Relaxed structures from a DFT study of a Si dangling bond (backed by three Si, a centre of the Pb family) near the interface of SiO2 on Si(001) (model 3)

They can include metastable forms and reference structures, such as a clean host or a free molecule. Learned potentials proposed many of the starting structures, and made any amorphous part.

A periodic cell (H5O69Si133, net moment 1 μB), relaxed in HSE06:
207
Lattice="10.8886 0 0 0 10.8886 0 0.5359 0.1607 30.0152" pbc="T T T"
O 2.823 8.184 0.178
O 8.319 2.706 0.275
Si 4.41 4.114 0.643
Si 1.668 7.093 0.626
Si 3.94 9.307 0.648
Si 1.295 1.276 0.729
Si 7.251 1.561 0.79
Si 7.467 7.377 0.8
Si 9.155 9.102 0.766
Si 9.435 3.772 0.855
Si 2.834 5.412 1.868
Si 2.83 0.021 1.988
Si 8.33 5.515 1.995
Si 0.1 8.2 1.985
Si 5.586 8.206 1.963
Si 5.676 2.768 2.067
Si 8.305 10.843 2.112
Si 0.052 2.611 2.186
Si 4.229 1.381 3.339
Si 1.498 4.082 3.33
Si 4.23 6.761 3.28
Si 6.984 4.159 3.413
Si 9.723 6.787 3.394
Si 1.46 9.559 3.365
Si 6.848 9.564 3.423
Si 9.637 1.264 3.53
Si 2.859 8.148 4.648
Si 2.861 2.734 4.701
Si 0.173 5.428 4.745
Si 5.563 5.466 4.735
Si 8.285 8.165 4.699
Si 5.537 0.04 4.773
Si 8.297 2.734 4.767
Si 0.149 10.843 4.826
Si 1.508 1.372 6.097
Si 6.92 1.39 6.116
Si 4.213 4.091 6.083
Si 9.687 4.072 6.102
Si 1.526 6.81 6.074
Si 6.935 6.821 6.089
Si 4.18 9.515 6.068
Si 9.634 9.492 6.117
Si 8.303 5.439 7.428
Si 0.134 8.141 7.437
Si 5.563 8.183 7.439
Si 2.844 10.88 7.441
Si 0.142 2.712 7.466
Si 5.567 2.746 7.457
Si 2.866 5.453 7.452
Si 8.289 10.896 7.454
Si 4.204 1.369 8.781
Si 9.654 1.358 8.827
Si 1.508 4.078 8.805
Si 6.948 4.093 8.808
Si 4.222 6.818 8.821
Si 9.67 6.781 8.791
Si 1.475 9.521 8.795
Si 6.913 9.548 8.807
Si 8.288 8.149 10.111
Si 2.873 2.721 10.16
Si 8.29 2.729 10.185
Si 11.026 5.421 10.15
Si 5.598 5.453 10.167
Si 2.839 8.182 10.169
Si 5.549 10.929 10.151
Si 11.019 10.873 10.168
Si 1.517 1.35 11.506
Si 6.881 1.395 11.54
Si 4.247 4.081 11.521
Si 9.674 4.087 11.536
Si 1.499 6.768 11.509
Si 6.961 6.814 11.522
Si 9.627 9.49 11.478
Si 4.187 9.587 11.511
Si 11.058 2.707 12.843
Si 10.955 8.084 12.819
Si 5.575 8.223 12.8
Si 8.224 10.838 12.794
Si 2.909 5.442 12.871
Si 8.317 5.452 12.906
Si 2.848 10.922 12.936
Si 5.562 2.771 12.973
Si 9.606 1.312 14.054
Si 1.428 9.434 14.112
Si 1.559 4.053 14.206
Si 4.278 6.884 14.18
Si 6.885 9.526 14.232
Si 6.963 4.162 14.328
Si 9.651 6.791 14.317
Si 4.197 1.409 14.364
Si 10.88 10.743 15.375
Si 8.375 2.673 15.502
Si 2.811 8.168 15.501
Si 11.099 5.388 15.561
Si 5.755 5.762 15.637
Si 8.237 8.187 15.629
Si 3.036 2.969 15.738
Si 5.578 10.903 15.656
O 1.063 0.837 16.13
Si 10.11 3.639 16.745
Si 4.205 4.627 16.844
Si 4.02 9.613 16.839
Si 7.262 1.154 16.9
Si 1.782 6.557 16.868
Si 9.384 9.751 16.876
Si 0.818 1.999 17.23
O 2.33 2.598 17.224
Si 6.887 7.135 17.25
O 3.002 5.603 17.401
O 8.34 10.909 17.405
O 5.009 4.008 18.115
H 9.7 4.031 18.106
O 6.748 2.006 18.192
O 1.052 7.198 18.172
O 9.982 8.989 18.198
Si 5.353 8.555 18.386
O 11.181 1.258 18.564
Si 6.3 3.407 18.862
O 7.542 4.458 18.889
O 9.541 6.444 18.935
Si 10.604 7.677 18.926
Si 7.971 6.02 19.122
O 5.985 9.819 19.239
O 4.746 7.534 19.526
Si 10.908 1.244 20.149
O 5.827 3.121 20.363
O 11.037 8.13 20.415
O 9.322 1.18 20.52
O 4.663 0.788 20.748
O 0.657 2.599 20.716
O 7.714 6.304 20.714
Si 5.647 10.401 20.719
O 0.689 10.772 20.733
O 3.248 2.951 21.019
Si 4.558 7.673 21.134
Si 4.713 2.336 21.22
O 1.593 4.955 21.434
Si 10.926 9.43 21.368
O 7.033 10.883 21.366
O 3.042 7.253 21.49
O 4.91 9.207 21.536
Si 8.59 0.236 21.627
Si 1.784 3.337 21.593
O 9.346 9.697 21.618
O 5.53 6.7 21.971
Si 7.015 6.108 22.168
Si 2.335 6.072 22.336
O 6.965 4.554 22.636
O 5.218 2.508 22.749
O 0.776 9.157 22.767
O 8.747 0.919 23.072
O 1.543 2.813 23.096
O 3.479 5.255 23.133
O 1.35 6.704 23.44
O 7.737 6.943 23.355
Si 6.198 3.485 23.59
H 1.98 3.238 23.838
Si 0.667 8.071 23.952
O 10.027 7.748 24.271
O 7.213 2.551 24.426
Si 8.091 1.197 24.511
O 5.325 4.319 24.667
Si 3.923 5.106 24.666
Si 8.59 7.214 24.703
O 7.179 10.805 24.95
O 2.738 4.213 25.329
O 4.073 6.554 25.346
O 1.365 8.645 25.271
O 9.317 1.442 25.532
O 8.737 5.82 25.53
O 7.947 8.363 25.656
O 5.437 8.82 25.752
Si 6.881 9.55 25.938
H 2.845 10.599 25.887
O 0.762 2.682 26.181
Si 4.543 7.647 26.442
Si 2.146 9.435 26.441
Si 2.038 3.562 26.631
Si 10.157 2.231 26.654
O 9.362 3.61 26.993
Si 8.98 5.189 27.001
O 3.236 8.379 27.055
O 3.134 2.619 27.343
O 5.317 4.137 27.437
O 6.927 10.17 27.442
O 1.631 4.765 27.616
O 5.393 6.82 27.557
O 1.091 9.95 27.558
O 10.195 6.02 27.708
O 5.375 1.435 27.77
O 7.612 5.371 27.835
O 10.348 1.176 27.876
Si 4.58 2.815 28.03
Si 6.031 5.437 28.115
Si 6.157 0.219 28.514
Si 0.581 5.517 28.579
Si 11.027 10.762 28.58
O 9.929 9.739 29.206
O 1.386 6.707 29.318
O 5.109 10.181 29.33
H 7.72 7.29 29.385
O 7.216 0.916 29.506
O 4.413 3.122 29.611
O 10.902 4.449 29.638
O 5.78 5.347 29.719
H 2.383 2.377 29.771
O 0.967 0.346 29.879

A periodic cell (H5O69Si133, charge -1), relaxed in HSE06:
207
Lattice="10.8886 0 0 0 10.8886 0 0.5359 0.1607 30.0152" pbc="T T T"
O 2.824 8.18 0.176
O 8.32 2.702 0.275
Si 4.413 4.114 0.643
Si 1.67 7.09 0.628
Si 1.299 1.274 0.73
Si 3.942 9.303 0.65
Si 7.251 1.557 0.793
Si 7.472 7.376 0.804
Si 9.159 9.102 0.768
Si 9.436 3.769 0.857
Si 2.836 5.409 1.871
Si 2.831 0.016 1.992
Si 8.333 5.512 2
Si 0.103 8.198 1.99
Si 5.589 8.203 1.967
Si 5.677 2.766 2.069
Si 8.306 10.841 2.116
Si 0.053 2.606 2.187
Si 4.231 1.377 3.344
Si 1.5 4.077 3.334
Si 4.233 6.757 3.286
Si 6.986 4.155 3.418
Si 9.726 6.784 3.399
Si 1.464 9.555 3.372
Si 6.851 9.56 3.429
Si 9.639 1.261 3.536
Si 2.863 2.73 4.708
Si 5.566 5.461 4.743
Si 2.863 8.144 4.658
Si 8.288 8.16 4.707
Si 5.539 0.036 4.78
Si 8.299 2.731 4.774
Si 0.176 5.424 4.752
Si 0.151 10.84 4.832
Si 1.51 1.369 6.106
Si 6.923 1.386 6.125
Si 4.216 4.086 6.092
Si 9.69 4.069 6.111
Si 1.531 6.805 6.083
Si 6.938 6.816 6.098
Si 4.184 9.511 6.079
Si 9.637 9.488 6.126
Si 8.307 5.434 7.44
Si 0.139 8.136 7.448
Si 0.146 2.709 7.478
Si 5.569 2.741 7.468
Si 2.871 5.449 7.463
Si 5.568 8.178 7.452
Si 2.845 10.877 7.452
Si 8.292 10.891 7.465
Si 4.205 1.364 8.793
Si 9.658 1.353 8.84
Si 1.513 4.073 8.819
Si 6.95 4.088 8.821
Si 4.227 6.812 8.836
Si 9.675 6.777 8.803
Si 1.479 9.516 8.81
Si 6.919 9.542 8.822
Si 8.297 8.145 10.128
Si 2.878 2.717 10.177
Si 8.291 2.721 10.198
Si 5.602 5.447 10.184
Si 11.033 5.419 10.164
Si 2.846 8.179 10.185
Si 5.547 10.921 10.164
Si 11.022 10.868 10.185
Si 1.526 1.34 11.524
Si 4.249 4.078 11.544
Si 9.679 4.081 11.544
Si 1.504 6.768 11.526
Si 6.964 6.812 11.538
Si 9.63 9.489 11.502
Si 4.193 9.58 11.536
Si 6.875 1.39 11.551
Si 10.977 8.096 12.843
Si 5.584 8.213 12.827
Si 8.199 10.822 12.808
Si 11.06 2.698 12.853
Si 8.325 5.447 12.915
Si 2.919 5.452 12.892
Si 5.556 2.754 12.995
Si 2.854 10.914 12.964
Si 9.595 1.295 14.043
Si 1.569 4.046 14.209
Si 4.272 6.898 14.22
Si 1.472 9.406 14.164
Si 6.97 4.15 14.33
Si 9.665 6.789 14.318
Si 6.866 9.531 14.278
Si 4.222 1.371 14.408
Si 10.886 10.741 15.363
Si 8.372 2.655 15.504
Si 11.124 5.403 15.558
Si 5.771 5.756 15.636
Si 2.921 8.25 15.596
Si 8.245 8.176 15.629
Si 3.04 2.954 15.743
Si 5.506 10.814 15.754
O 1.011 0.925 16.069
Si 10.095 3.67 16.737
Si 4.212 4.622 16.834
Si 7.234 1.126 16.888
Si 1.821 6.594 16.851
Si 9.392 9.752 16.869
Si 3.766 9.863 17.077
Si 0.796 2.036 17.219
O 2.31 2.625 17.228
Si 6.861 7.163 17.249
O 3.011 5.599 17.39
O 8.348 10.908 17.394
O 5.007 3.997 18.112
H 9.665 4.074 18.087
O 6.767 2.008 18.189
O 1.056 7.183 18.167
O 9.996 8.997 18.197
Si 5.277 8.61 18.296
O 11.164 1.261 18.542
Si 6.306 3.406 18.849
O 7.535 4.47 18.89
O 9.537 6.453 18.925
Si 10.611 7.674 18.908
Si 7.96 6.04 19.098
O 6.013 9.804 19.213
O 4.74 7.549 19.475
Si 10.905 1.241 20.124
O 5.834 3.119 20.356
O 11.04 8.122 20.408
O 9.321 1.18 20.512
O 4.672 0.78 20.733
O 0.657 2.592 20.703
O 7.729 6.31 20.707
Si 5.654 10.388 20.675
O 0.684 10.771 20.718
O 3.253 2.941 21.016
Si 4.56 7.676 21.073
Si 4.721 2.324 21.199
Si 10.925 9.427 21.346
O 1.598 4.948 21.418
O 7.03 10.878 21.355
O 3.046 7.25 21.461
O 4.912 9.202 21.508
Si 8.585 0.229 21.606
Si 1.786 3.329 21.573
O 9.346 9.693 21.607
O 5.521 6.697 21.931
Si 7.005 6.114 22.14
Si 2.342 6.074 22.306
O 6.958 4.562 22.627
O 5.219 2.502 22.736
O 0.769 9.162 22.756
O 8.744 0.908 23.06
O 1.538 2.815 23.083
O 3.479 5.257 23.12
O 1.355 6.704 23.415
O 7.713 6.944 23.35
Si 6.195 3.484 23.57
H 1.983 3.245 23.816
Si 0.662 8.065 23.926
O 10.024 7.732 24.249
O 7.216 2.556 24.411
Si 8.09 1.2 24.492
Si 3.925 5.107 24.649
O 5.319 4.309 24.658
Si 8.581 7.213 24.683
O 7.178 10.814 24.953
O 2.736 4.225 25.326
O 4.083 6.552 25.335
O 1.35 8.632 25.259
O 9.317 1.448 25.517
O 8.732 5.825 25.524
O 7.952 8.368 25.645
O 5.44 8.822 25.754
Si 6.885 9.553 25.932
H 2.832 10.589 25.867
O 0.765 2.684 26.177
Si 4.544 7.645 26.432
Si 2.135 9.424 26.422
Si 10.156 2.232 26.641
Si 2.041 3.566 26.623
O 9.363 3.612 26.985
Si 8.98 5.192 26.991
O 3.231 8.374 27.039
O 3.138 2.623 27.336
O 5.326 4.134 27.433
O 6.93 10.168 27.441
O 1.085 9.943 27.544
O 1.633 4.762 27.618
O 5.39 6.818 27.552
O 10.197 6.018 27.702
O 5.374 1.431 27.772
O 7.615 5.374 27.831
O 10.346 1.173 27.862
Si 4.583 2.814 28.026
Si 6.034 5.437 28.111
Si 6.159 0.215 28.514
Si 0.581 5.515 28.578
Si 11.029 10.762 28.57
O 9.935 9.743 29.207
O 1.385 6.703 29.319
O 5.112 10.175 29.33
H 7.725 7.289 29.388
O 7.217 0.915 29.505
O 4.416 3.124 29.606
O 10.897 4.447 29.635
O 5.782 5.346 29.715
H 2.396 2.383 29.784
O 0.981 0.353 29.858

A periodic cell (H11O138Si266, charge +1), relaxed in HSE06:
415
Lattice="10.8886 10.8886 0 -10.8886 10.8886 0 0.5359 0.1607 30.0152" pbc="T T T"
O -8.068 8.186 0.176
O 2.821 8.186 0.177
O -2.564 2.702 0.275
O -2.565 13.592 0.274
Si 1.667 7.095 0.622
Si -6.949 9.307 0.644
Si 3.94 9.307 0.645
Si -6.48 15 0.64
Si 4.41 15.002 0.64
Si 1.667 17.983 0.622
Si -9.596 12.164 0.726
Si 1.295 12.161 0.726
Si -3.425 7.373 0.797
Si -1.736 9.101 0.762
Si -3.635 12.447 0.787
Si 7.255 12.447 0.788
Si -3.425 18.261 0.798
Si -1.736 19.989 0.762
Si -1.45 3.771 0.853
Si -1.45 14.659 0.852
Si 2.835 5.414 1.866
Si 2.835 16.303 1.866
Si -2.561 5.512 1.994
Si -5.303 8.205 1.961
Si 0.096 8.203 1.984
Si 5.586 8.204 1.962
Si -8.059 10.91 1.986
Si 2.831 10.91 1.988
Si -2.561 16.4 1.995
Si 0.096 19.091 1.984
Si -2.581 10.842 2.111
Si 8.309 10.841 2.112
Si -5.214 13.651 2.063
Si 5.676 13.652 2.064
Si 0.06 2.616 2.185
Si 0.06 13.502 2.184
Si 1.5 4.085 3.328
Si -6.66 6.762 3.276
Si 4.23 6.761 3.277
Si -6.66 12.269 3.334
Si 4.23 12.27 3.335
Si 1.499 14.973 3.327
Si -3.91 4.158 3.408
Si -1.166 6.786 3.389
Si -9.43 9.561 3.359
Si -4.041 9.565 3.418
Si 1.458 9.561 3.36
Si 6.848 9.565 3.419
Si -3.91 15.046 3.409
Si -1.166 17.674 3.389
Si -1.248 12.155 3.525
Si 9.642 12.156 3.525
Si 2.857 8.149 4.647
Si -8.031 8.15 4.647
Si 0.172 5.428 4.743
Si -5.327 5.468 4.732
Si -2.604 8.165 4.696
Si -8.027 13.623 4.7
Si 2.861 13.624 4.7
Si 0.172 16.317 4.743
Si -5.327 16.355 4.733
Si -2.603 19.053 4.697
Si -2.592 2.735 4.762
Si 0.148 10.844 4.823
Si -5.353 10.929 4.77
Si 5.537 10.929 4.77
Si -2.593 13.623 4.763
Si 0.15 21.733 4.824
Si -1.202 4.073 6.097
Si -3.955 6.822 6.084
Si 1.525 6.809 6.069
Si -6.709 9.517 6.064
Si -1.255 9.494 6.113
Si 4.18 9.517 6.062
Si -9.38 12.261 6.094
Si -3.97 12.278 6.111
Si 1.506 12.263 6.092
Si 6.92 12.28 6.11
Si -6.675 14.979 6.079
Si -1.203 14.961 6.097
Si 4.213 14.982 6.078
Si -3.953 17.709 6.084
Si 1.526 17.699 6.069
Si -1.253 20.381 6.113
Si -2.585 5.44 7.424
Si 2.865 5.452 7.449
Si 0.133 8.14 7.433
Si -5.327 8.184 7.438
Si 5.563 8.184 7.434
Si -8.044 10.882 7.443
Si 2.842 10.882 7.438
Si 8.29 10.897 7.45
Si -2.585 16.327 7.427
Si 0.135 19.03 7.436
Si 0.143 2.712 7.464
Si -2.602 10.895 7.452
Si -5.322 13.633 7.456
Si 0.141 13.602 7.465
Si 5.568 13.637 7.452
Si 2.867 16.345 7.451
Si 1.507 4.077 8.802
Si -1.221 6.782 8.787
Si 4.223 6.817 8.814
Si -3.977 9.548 8.805
Si 1.472 9.522 8.788
Si 6.914 9.547 8.799
Si -1.237 12.248 8.823
Si 9.654 12.247 8.823
Si -6.682 12.258 8.782
Si 4.202 12.262 8.772
Si -3.939 14.978 8.804
Si 1.506 14.971 8.801
Si 6.947 14.984 8.802
Si -1.217 17.669 8.788
Si 4.222 17.708 8.82
Si 1.476 20.408 8.793
Si 0.135 5.42 10.148
Si -2.603 8.147 10.111
Si 5.55 10.934 10.14
Si -2.599 19.039 10.108
Si 2.836 8.179 10.16
Si -5.338 10.929 10.157
Si 0.126 10.871 10.165
Si -8.018 13.609 10.162
Si -2.6 13.617 10.189
Si 2.875 13.616 10.156
Si 8.291 13.622 10.18
Si -5.292 16.339 10.162
Si 0.14 16.314 10.155
Si 5.6 16.343 10.167
Si 2.841 19.072 10.171
Si 0.133 21.763 10.167
Si -1.217 4.088 11.534
Si -3.929 6.813 11.524
Si 1.496 6.769 11.502
Si -1.269 9.494 11.477
Si -6.701 9.587 11.514
Si 4.185 9.589 11.49
Si -9.371 12.236 11.507
Si 1.51 12.247 11.49
Si -4.005 12.283 11.546
Si 6.876 12.292 11.528
Si -6.636 14.966 11.52
Si -1.214 14.976 11.534
Si 4.244 14.976 11.521
Si -3.923 17.694 11.513
Si 1.503 17.659 11.513
Si -1.255 20.374 11.475
Si 0.166 2.704 12.841
Si 0.058 8.078 12.812
Si -5.315 8.22 12.805
Si 5.57 8.224 12.781
Si -2.665 10.838 12.809
Si 8.231 10.854 12.775
Si 0.171 13.595 12.845
Si 0.075 18.977 12.827
Si 2.894 5.43 12.867
Si -2.572 5.45 12.909
Si -8.04 10.921 12.939
Si 2.848 10.926 12.909
Si -2.57 16.34 12.909
Si 2.913 16.336 12.883
Si -5.33 13.657 12.982
Si 5.564 13.667 12.972
Si 1.411 9.463 14.075
Si -1.274 12.201 14.06
Si 9.604 12.201 14.054
Si 1.436 20.325 14.124
Si 1.555 4.042 14.214
Si 4.295 6.863 14.157
Si -4.008 9.522 14.241
Si 6.91 9.506 14.195
Si 1.561 14.938 14.208
Si 4.277 17.779 14.194
Si -1.24 6.793 14.319
Si 4.17 12.309 14.342
Si -3.917 15.039 14.325
Si 6.959 15.053 14.334
Si -1.225 17.671 14.314
Si -6.693 12.292 14.372
Si -0.005 10.744 15.393
Si 10.888 10.758 15.376
Si 2.741 8.126 15.453
Si -2.505 13.555 15.514
Si 8.381 13.567 15.505
Si 2.816 19.06 15.518
Si 0.2 5.379 15.563
Si 5.754 5.75 15.635
Si -5.13 5.766 15.648
Si -2.652 8.184 15.636
Si 8.26 8.2 15.623
Si 5.624 10.948 15.607
Si 0.216 16.267 15.573
Si 3.03 2.963 15.748
Si -5.31 10.897 15.665
Si 3.037 13.864 15.748
O 1.057 0.891 16.096
O 1.091 11.701 16.15
Si 4.26 9.371 16.614
Si -0.786 3.647 16.765
Si -0.768 14.515 16.756
Si 4.202 4.623 16.852
Si 1.76 6.531 16.887
Si -6.883 9.629 16.884
Si -1.507 9.746 16.888
Si 9.402 9.763 16.886
Si -3.628 12.039 16.903
Si 7.289 12.058 16.918
Si 4.211 15.521 16.858
Si 1.783 17.446 16.875
Si 0.813 2.014 17.238
O 2.325 2.614 17.243
Si 6.908 7.127 17.223
Si 0.832 12.875 17.242
O 2.345 13.474 17.235
Si -3.988 7.127 17.261
O 3.008 5.615 17.408
O -2.544 10.911 17.41
O 8.34 10.906 17.42
O 3 16.49 17.41
H -7.795 10.565 17.593
H -1.205 4.046 18.119
O -5.881 14.903 18.124
H -1.172 14.902 18.122
O 5.007 14.893 18.127
O 1.053 7.209 18.179
O -0.908 8.987 18.209
O -4.143 12.9 18.19
O 6.741 12.894 18.2
O 1.049 18.085 18.178
O -0.905 19.879 18.204
Si -5.519 8.538 18.39
Si 5.385 8.531 18.432
O 0.287 1.235 18.551
O 0.308 12.136 18.576
O -3.346 4.453 18.903
Si -0.287 7.679 18.943
Si -4.59 14.295 18.867
Si 6.297 14.297 18.878
O -3.35 15.355 18.879
O -1.358 17.34 18.93
Si -0.283 18.567 18.935
O -1.341 6.44 18.951
Si -2.914 6.016 19.136
Si -2.917 16.905 19.141
O -4.907 9.817 19.237
O 5.926 9.849 19.231
O -6.124 7.52 19.533
O 4.76 7.52 19.544
Si 0.026 1.237 20.143
Si 0.024 12.132 20.162
O 0.157 8.136 20.425
O -5.052 14.013 20.368
O 5.824 13.999 20.374
O 0.14 19.014 20.424
O -1.564 12.062 20.52
O 9.329 12.071 20.518
O 0.677 2.594 20.687
O -3.175 6.305 20.723
Si -5.238 10.397 20.72
Si 5.633 10.414 20.737
O -10.197 10.765 20.727
O 0.698 10.774 20.748
O -6.216 11.678 20.745
O 0.654 13.494 20.72
O -3.182 17.194 20.723
O 4.645 11.681 20.776
O -7.628 13.844 21.021
O 3.242 13.851 21.026
Si -6.326 7.669 21.14
Si 4.559 7.665 21.163
Si -6.166 13.223 21.226
Si 4.702 13.235 21.24
O 7.038 10.881 21.339
O 1.595 4.951 21.428
Si 0.046 9.433 21.386
O -3.849 10.873 21.363
O 1.583 15.852 21.443
Si 0.038 20.319 21.377
O 3.041 7.248 21.492
O -5.98 9.206 21.534
O 4.913 9.203 21.541
O 3.043 18.14 21.486
Si 1.79 3.332 21.585
O -1.533 9.699 21.634
O 9.346 9.703 21.622
Si -2.295 11.124 21.634
Si 8.592 11.132 21.626
Si 1.776 14.235 21.602
O -5.358 6.7 21.983
O 5.535 6.698 21.99
Si -3.873 6.108 22.18
Si -3.868 16.992 22.188
Si 2.33 6.064 22.34
Si 2.337 16.966 22.342
O -3.923 4.552 22.641
O -3.918 15.438 22.646
O 0.789 9.156 22.779
O -5.659 13.39 22.753
O 5.211 13.404 22.765
O 0.777 20.05 22.773
O 1.535 2.8 23.082
O 3.479 5.252 23.133
O -2.146 11.819 23.072
O 8.729 11.819 23.067
O 1.537 13.704 23.102
O 3.482 16.143 23.133
O 1.344 6.697 23.439
O -3.148 6.944 23.36
O 1.362 17.603 23.45
O -3.141 17.835 23.359
Si -4.686 14.368 23.603
Si 6.198 14.38 23.605
H 1.962 3.22 23.833
H 1.968 14.129 23.848
Si 0.669 8.067 23.963
Si 0.674 18.968 23.964
O -0.862 7.752 24.272
O -0.854 18.638 24.278
O -3.673 13.439 24.442
O 7.208 13.442 24.439
Si -2.796 12.083 24.518
Si 8.086 12.087 24.515
Si 3.918 5.103 24.669
Si -2.296 7.214 24.71
O -5.568 15.206 24.669
O 5.327 15.222 24.675
Si 3.92 16 24.67
Si -2.29 18.104 24.713
O -3.706 10.8 24.947
O 7.178 10.802 24.947
O 2.73 4.209 25.323
O 4.07 6.551 25.347
O 1.37 8.63 25.282
O 2.736 15.101 25.326
O 4.063 17.448 25.347
O 1.37 19.551 25.277
O -2.147 5.817 25.528
O -1.566 12.323 25.535
O 9.318 12.327 25.528
O -2.15 16.706 25.531
O -2.94 8.36 25.663
O 7.952 8.364 25.661
O 5.441 8.813 25.747
O -5.451 8.819 25.75
Si -4.007 9.548 25.94
Si 6.881 9.548 25.939
H -8.034 10.61 25.9
H 2.845 10.594 25.884
O 0.761 2.678 26.178
O 0.764 13.568 26.178
Si -6.346 7.649 26.444
Si 4.547 7.643 26.443
Si 2.151 9.431 26.448
Si -8.735 9.446 26.451
Si 2.035 3.558 26.628
Si 2.039 14.448 26.63
Si -0.733 2.228 26.653
Si -0.728 13.116 26.655
O -1.527 3.607 26.992
Si -1.908 5.187 27
O -1.524 14.494 26.992
Si -1.906 16.073 27.002
O -7.649 8.384 27.061
O 3.244 8.379 27.061
O -7.754 13.506 27.337
O 3.137 13.505 27.338
O -3.962 10.171 27.441
O 6.925 10.17 27.441
O -5.571 15.025 27.435
O 5.318 15.026 27.436
O 1.631 4.762 27.613
O -5.495 6.819 27.555
O 5.399 6.817 27.554
O 1.097 9.949 27.564
O 1.634 15.65 27.617
O 1.099 20.846 27.569
O -0.693 6.019 27.705
O -0.69 16.907 27.704
O -3.276 5.37 27.833
O -5.513 12.324 27.77
O 5.378 12.325 27.771
O -3.273 16.254 27.836
O -0.534 12.064 27.879
O 10.345 12.063 27.876
Si -6.31 13.703 28.027
Si 4.58 13.704 28.028
Si -4.854 16.322 28.114
Si 6.033 16.325 28.113
Si -4.732 11.108 28.513
Si 6.157 11.108 28.514
Si 0.583 5.517 28.576
Si 0.139 10.759 28.582
Si 11.022 10.762 28.584
Si 0.584 16.406 28.577
O -0.961 9.735 29.202
O 9.925 9.734 29.201
O 1.39 6.706 29.313
O -5.781 10.182 29.328
O 5.108 10.182 29.329
O 1.389 17.597 29.313
H -3.174 7.286 29.383
H -3.175 18.173 29.383
O -3.672 11.805 29.504
O 7.218 11.803 29.505
O 0.014 4.452 29.637
O -6.484 14.013 29.608
O 4.406 14.013 29.609
O 0.013 15.342 29.637
O -5.106 16.232 29.719
O 5.782 16.234 29.719
H 2.38 2.365 29.756
H 2.382 13.255 29.76
O -9.941 11.235 29.893
O 0.96 11.228 29.889
